Relaxed crystal structures

Fe3Ni2 (I4/mmm), relaxed in r2SCAN:
{"group": "I4/mmm", "cell": {"a": 2.513, "c": 17.955}, "sites": [["Fe", "2a", 0, 0, 0], ["Fe", "4e", 0, 0, 0.1965], ["Ni", "4e", 0, 0, 0.4014]]}

Nb6Co7 (R-3m), relaxed in r2SCAN:
{"group": "R-3m", "cell": {"a": 4.857, "c": 26.464}, "sites": [["Nb", "6c", 0, 0, 0.1685], ["Nb", "6c", 0, 0, 0.3478], ["Nb", "6c", 0, 0, 0.451], ["Co", "3a", 0, 0, 0], ["Co", "18h", 0.1681, 0.8319, 0.925]]}
